Relaxed surfaces of Zr5In4 (P4/mmm)

Miller indices refer to the conventional cell with roughly a = 9.4 Å, c = 4.5 Å. A slab's termination, or an adsorbate's site, needn't be the most stable one. Unless it was free, the lattice is the bulk crystal's, which may come from another functional.

A (301) slab (24 In and 30 Zr atoms), relaxed in RPBE:
54
Lattice="9.7331 0 0 0 16.2764 0 0 0 20.2791" pbc="T T F"
In 3.237 3.361 7.357
In 6.496 3.361 7.357
In 3.246 8.811 7.379
In 6.487 8.811 7.379
In 0 14.203 7.372
In 3.242 14.236 7.37
In 6.491 14.236 7.37
Zr 0 3.394 7.488
In 0 8.852 7.453
Zr 1.622 11.541 7.627
Zr 4.867 11.518 7.632
Zr 8.111 11.541 7.627
Zr 1.597 0.716 7.696
Zr 4.867 0.656 7.716
Zr 8.136 0.716 7.696
Zr 1.649 6.105 7.685
Zr 4.867 6.092 7.66
Zr 8.084 6.105 7.685
In 0 1.551 10.141
Zr 1.618 4.194 10.099
Zr 8.115 4.194 10.099
Zr 4.867 4.25 10.127
Zr 0 6.971 10.14
In 3.189 6.971 10.14
In 6.544 6.971 10.14
In 0 12.391 10.138
In 3.251 12.415 10.097
In 6.483 12.415 10.097
Zr 1.617 15.109 10.14
Zr 4.867 15.109 10.14
Zr 8.116 15.109 10.14
In 3.251 1.527 10.182
In 6.483 1.527 10.182
Zr 1.618 9.747 10.181
Zr 4.867 9.691 10.152
Zr 8.115 9.747 10.181
Zr 4.867 2.424 12.648
Zr 1.649 7.836 12.594
Zr 4.867 7.85 12.619
Zr 8.084 7.836 12.594
Zr 1.597 13.226 12.583
Zr 8.136 13.226 12.583
Zr 4.867 13.285 12.563
Zr 1.622 2.401 12.652
Zr 8.111 2.401 12.652
In 0 5.09 12.826
Zr 0 10.548 12.791
In 3.246 5.131 12.901
In 6.487 5.131 12.901
In 3.237 10.581 12.922
In 6.496 10.581 12.922
In 0 16.015 12.907
In 3.242 15.982 12.909
In 6.491 15.982 12.909

A (301) slab with O added as an adsorbate (24 In, 1 O and 30 Zr atoms), relaxed in RPBE with the first 36 atoms held:
55
Lattice="9.7331 0 0 0 16.2764 0 0 0 20.2791" pbc="T T F"
In 3.237 3.361 6.107
In 6.496 3.361 6.107
In 3.246 8.811 6.129
In 6.487 8.811 6.129
In 0 14.203 6.122
In 3.242 14.236 6.12
In 6.491 14.236 6.12
Zr 0 3.394 6.238
In 0 8.852 6.203
Zr 1.597 0.716 6.446
Zr 8.136 0.716 6.446
Zr 1.649 6.105 6.435
Zr 4.867 6.092 6.41
Zr 8.084 6.105 6.435
Zr 1.622 11.541 6.377
Zr 4.867 11.518 6.382
Zr 8.111 11.541 6.377
Zr 4.867 0.656 6.466
Zr 1.618 4.194 8.849
Zr 8.115 4.194 8.849
In 3.251 12.415 8.847
In 6.483 12.415 8.847
In 3.251 1.527 8.932
In 6.483 1.527 8.932
In 0 1.551 8.891
Zr 4.867 4.25 8.877
Zr 0 6.971 8.89
In 3.189 6.971 8.89
In 6.544 6.971 8.89
Zr 1.618 9.747 8.931
Zr 4.867 9.691 8.902
Zr 8.115 9.747 8.931
In 0 12.391 8.888
Zr 1.617 15.109 8.89
Zr 4.867 15.109 8.89
Zr 8.116 15.109 8.89
Zr 1.626 13.272 11.348
Zr 4.867 13.297 11.313
Zr 8.107 13.272 11.348
Zr 1.63 2.395 11.398
Zr 4.866 2.445 11.396
Zr 8.103 2.395 11.398
Zr 1.601 7.81 11.413
Zr 8.131 7.809 11.413
Zr 4.867 7.858 11.369
In 0 5.031 11.514
Zr -0.001 10.579 11.497
In 3.251 5.138 11.646
In 6.482 5.138 11.646
In 3.242 10.611 11.62
In 6.491 10.611 11.62
In 0 16.028 11.645
In 3.251 16.001 11.654
In 6.482 16.001 11.654
O 0 8.7 12.41

A (301) slab with O added as an adsorbate (24 In, 1 O and 30 Zr atoms), relaxed in RPBE with the first 36 atoms held:
55
Lattice="9.7331 0 0 0 16.2764 0 0 0 20.2791" pbc="T T F"
In 3.237 3.361 6.107
In 6.496 3.361 6.107
In 3.246 8.811 6.129
In 6.487 8.811 6.129
In 0 14.203 6.122
In 3.242 14.236 6.12
In 6.491 14.236 6.12
Zr 0 3.394 6.238
In 0 8.852 6.203
Zr 1.597 0.716 6.446
Zr 8.136 0.716 6.446
Zr 1.649 6.105 6.435
Zr 4.867 6.092 6.41
Zr 8.084 6.105 6.435
Zr 1.622 11.541 6.377
Zr 4.867 11.518 6.382
Zr 8.111 11.541 6.377
Zr 4.867 0.656 6.466
Zr 1.618 4.194 8.849
Zr 8.115 4.194 8.849
In 3.251 12.415 8.847
In 6.483 12.415 8.847
In 3.251 1.527 8.932
In 6.483 1.527 8.932
In 0 1.551 8.891
Zr 4.867 4.25 8.877
Zr 0 6.971 8.89
In 3.189 6.971 8.89
In 6.544 6.971 8.89
Zr 1.618 9.747 8.931
Zr 4.867 9.691 8.902
Zr 8.115 9.747 8.931
In 0 12.391 8.888
Zr 1.617 15.109 8.89
Zr 4.867 15.109 8.89
Zr 8.116 15.109 8.89
Zr 4.867 13.253 11.349
Zr 1.646 2.406 11.395
Zr 4.866 2.388 11.404
Zr 8.087 2.406 11.395
Zr 1.667 7.781 11.369
Zr 4.867 7.833 11.377
Zr 8.066 7.781 11.369
Zr 1.644 13.239 11.389
Zr 8.09 13.24 11.39
In 0 5.07 11.577
Zr 0 10.44 11.563
In 3.23 10.554 11.625
In 6.505 10.554 11.626
In 0 16.089 11.57
In 3.262 5.103 11.655
In 6.471 5.103 11.654
In 3.248 15.961 11.694
In 6.486 15.962 11.695
O 0 12.407 12.375
